Relaxed structures: R-3m RbLaSe2(0001) on P-3m1 Pr2O3(0001)

6 cells of RbLaSe2(0001) on 8 of Pr2O3(0001), with [1-100] along [11-20]; the film is strained by +0.9% and +0.9% in the plane and −0.7% along its normal. The learned potential PET-MAD placed the film on the substrate, for up to three pairs of terminations. DFT then relaxed up to 6 Å on each side of the interface, with the rest of the substrate held and the rest of the film rigid, and the same atoms of each slab alone.

The interface (18 La, 72 O, 48 Pr, 18 Rb and 36 Se atoms), relaxed in r2SCAN+rVV10:
192
Lattice="7.7636 0 0 0 13.4469 0 0 0 56" pbc="T T F"
O -0.001 2.239 6.853
O 3.881 2.239 6.853
O 1.94 5.6 6.853
O 5.822 5.6 6.853
O -0.001 8.962 6.853
O 3.881 8.962 6.853
O 1.94 12.324 6.853
O 5.822 12.324 6.853
Pr 1.939 1.116 7.51
Pr 5.821 1.116 7.51
Pr 3.88 4.478 7.51
Pr 7.762 4.478 7.51
Pr 1.939 7.84 7.51
Pr 5.821 7.84 7.51
Pr 3.88 11.201 7.51
Pr 7.762 11.201 7.51
O 0.003 0.006 9.063
O 3.885 0.006 9.063
O 1.944 3.368 9.063
O 5.826 3.368 9.063
O 0.003 6.73 9.063
O 3.885 6.73 9.063
O 1.944 10.091 9.063
O 5.826 10.091 9.063
Pr 3.88 2.24 10.577
Pr 7.761 2.24 10.577
Pr 1.939 5.601 10.577
Pr 5.82 5.601 10.577
Pr 3.88 8.963 10.577
Pr 7.761 8.963 10.577
Pr 1.939 12.325 10.577
Pr 5.82 12.325 10.577
O 1.943 1.121 11.26
O 5.825 1.121 11.26
O 0.002 4.483 11.26
O 3.884 4.483 11.26
O 1.943 7.845 11.26
O 5.825 7.845 11.26
O 0.002 11.207 11.26
O 3.884 11.207 11.26
O 0 2.241 13.052
O 3.882 2.241 13.052
O 1.941 5.603 13.052
O 5.823 5.603 13.052
O 0 8.965 13.052
O 3.882 8.965 13.052
O 1.941 12.326 13.052
O 5.823 12.326 13.052
Pr 1.941 1.121 13.701
Pr 5.823 1.121 13.701
Pr 0 4.482 13.701
Pr 3.882 4.482 13.701
Pr 1.941 7.844 13.701
Pr 5.823 7.844 13.701
Pr 0 11.206 13.701
Pr 3.882 11.206 13.701
O 0 0 15.188
O 3.882 0 15.188
O 1.941 3.362 15.188
O 5.823 3.362 15.188
O 0 6.723 15.188
O 3.882 6.723 15.188
O 1.941 10.085 15.188
O 5.823 10.085 15.188
Pr 0 2.241 16.675
Pr 3.882 2.241 16.675
Pr 1.941 5.603 16.675
Pr 5.823 5.603 16.675
Pr 0 8.965 16.675
Pr 3.882 8.965 16.675
Pr 1.941 12.326 16.675
Pr 5.823 12.326 16.675
O 1.941 1.121 17.324
O 5.823 1.121 17.324
O 0 4.482 17.324
O 3.882 4.482 17.324
O 1.941 7.844 17.324
O 5.823 7.844 17.324
O 0 11.206 17.324
O 3.882 11.206 17.324
O 7.756 2.233 19.094
O 3.89 2.251 19.093
O 1.951 5.598 19.093
O 5.812 5.613 19.091
O 3.889 8.973 19.09
O 7.755 8.956 19.093
O 1.951 12.317 19.096
O 5.814 12.332 19.095
Pr 1.948 1.121 19.731
Pr 7.758 4.488 19.73
Pr 1.948 7.848 19.739
Pr 7.759 11.203 19.738
Pr 5.816 1.117 19.751
Pr 3.888 4.484 19.755
Pr 5.814 7.845 19.759
Pr 3.888 11.2 19.761
O 3.837 0.039 21.243
O 1.907 3.347 21.227
O 5.873 3.391 21.236
O 0.019 6.688 21.239
O 3.841 6.768 21.245
O 1.905 10.044 21.238
O 5.87 10.118 21.244
O 0.035 13.419 21.234
Pr 7.756 2.262 22.678
Pr 1.941 5.596 22.71
Pr 0.002 8.98 22.717
Pr 1.937 12.364 22.714
Pr 3.874 2.215 22.804
Pr 5.848 5.581 22.814
Pr 3.855 8.929 22.836
Pr 5.833 12.299 22.814
O 5.842 1.114 23.327
O 3.877 4.474 23.314
O 5.84 7.84 23.35
O 3.856 11.202 23.328
O 1.905 1.139 23.455
O 0.032 4.47 23.476
O 1.897 7.817 23.474
O 0.032 11.206 23.465
Rb 0.912 2.289 26.314
Rb 0.872 6.771 26.31
Rb 0.886 11.236 26.356
Se 2.207 0.046 28.28
Se 6.115 2.282 28.314
Se 2.207 4.528 28.269
Se 6.107 6.766 28.317
Se 2.206 8.996 28.281
Se 6.105 11.246 28.318
La 7.37 0.045 29.922
La 3.541 2.285 29.857
La 7.371 4.522 29.917
La 3.537 6.762 29.86
La 7.368 9.002 29.926
La 3.536 11.247 29.864
Se 4.782 0.042 31.486
Se 0.951 2.285 31.486
Se 4.785 4.523 31.486
Se 0.947 6.762 31.489
Se 4.781 9.006 31.489
Se 0.947 11.247 31.488
Rb 2.218 0.041 33.808
Rb 6.1 2.282 33.808
Rb 2.218 4.523 33.808
Rb 6.1 6.764 33.808
Rb 2.218 9.005 33.808
Rb 6.1 11.247 33.808
Se 7.393 0.042 36.127
Se 3.511 2.283 36.127
Se 7.393 4.524 36.127
Se 3.511 6.765 36.127
Se 7.393 9.006 36.127
Se 3.511 11.247 36.127
La 4.806 0.041 37.722
La 0.925 2.282 37.722
La 4.806 4.524 37.722
La 0.925 6.765 37.722
La 4.806 9.006 37.722
La 0.925 11.247 37.722
Se 2.219 0.041 39.318
Se 6.101 2.282 39.318
Se 2.219 4.523 39.318
Se 6.101 6.764 39.318
Se 2.219 9.005 39.318
Se 6.101 11.246 39.318
Rb 7.394 0.041 41.637
Rb 3.512 2.282 41.637
Rb 7.394 4.523 41.637
Rb 3.512 6.764 41.637
Rb 7.394 9.005 41.637
Rb 3.512 11.247 41.637
Se 4.805 0.042 43.956
Se 0.923 2.283 43.956
Se 4.805 4.524 43.956
Se 0.923 6.765 43.956
Se 4.805 9.006 43.956
Se 0.923 11.247 43.956
La 2.245 0.041 45.525
La 2.245 4.523 45.525
La 2.245 9.005 45.525
La 6.07 2.28 45.57
La 6.07 6.763 45.57
La 6.07 11.245 45.57
Se 3.51 2.282 47.109
Se 3.51 6.765 47.109
Se 3.51 11.247 47.109
Se 7.407 0.04 47.151
Se 7.407 4.522 47.151
Se 7.407 9.004 47.151
Rb 0.952 2.277 49.133
Rb 0.952 6.759 49.133
Rb 0.952 11.241 49.133

The strained slab of R-3m RbLaSe2(0001) alone (18 La, 18 Rb and 36 Se atoms), relaxed in r2SCAN+rVV10:
72
Lattice="7.7636 0 0 0 13.4469 0 0 0 35.84" pbc="T T F"
Rb 0.873 2.286 6.519
Rb 0.869 6.768 6.521
Rb 0.875 11.244 6.519
Se 2.186 0.042 8.466
Se 6.115 2.284 8.536
Se 2.186 4.525 8.468
Se 6.114 6.766 8.538
Se 2.186 9.006 8.47
Se 6.115 11.247 8.536
La 7.365 0.042 10.133
La 3.533 2.283 10.053
La 7.365 4.524 10.136
La 3.533 6.765 10.055
La 7.365 9.007 10.137
La 3.533 11.248 10.054
Se 4.77 0.042 11.68
Se 0.95 2.282 11.689
Se 4.77 4.524 11.681
Se 0.95 6.765 11.691
Se 4.77 9.007 11.682
Se 0.95 11.248 11.689
Rb 2.213 0.041 13.994
Rb 6.095 2.282 13.994
Rb 2.213 4.523 13.994
Rb 6.095 6.764 13.994
Rb 2.213 9.005 13.994
Rb 6.095 11.246 13.994
Se 7.388 0.041 16.313
Se 3.506 2.282 16.313
Se 7.388 4.524 16.313
Se 3.506 6.765 16.313
Se 7.388 9.006 16.313
Se 3.506 11.247 16.313
La 4.802 0.041 17.909
La 0.92 2.282 17.909
La 4.802 4.523 17.909
La 0.92 6.764 17.909
La 4.802 9.006 17.909
La 0.92 11.247 17.909
Se 2.214 0.041 19.504
Se 6.096 2.282 19.504
Se 2.214 4.523 19.504
Se 6.096 6.764 19.504
Se 2.214 9.005 19.504
Se 6.096 11.246 19.504
Rb 7.389 0.041 21.823
Rb 3.507 2.282 21.823
Rb 7.389 4.523 21.823
Rb 3.507 6.764 21.823
Rb 7.389 9.005 21.823
Rb 3.507 11.246 21.823
Se 4.8 0.041 24.142
Se 0.918 2.282 24.142
Se 4.8 4.524 24.142
Se 0.918 6.765 24.142
Se 4.8 9.006 24.142
Se 0.918 11.247 24.142
La 2.24 0.041 25.711
La 2.24 4.523 25.711
La 2.24 9.005 25.711
La 6.066 2.28 25.756
La 6.066 6.762 25.756
La 6.066 11.245 25.756
Se 7.402 0.04 27.337
Se 3.505 2.282 27.295
Se 7.402 4.522 27.337
Se 3.505 6.764 27.295
Se 7.402 9.004 27.337
Se 3.505 11.247 27.295
Rb 0.947 2.276 29.319
Rb 0.947 6.759 29.319
Rb 0.947 11.241 29.319
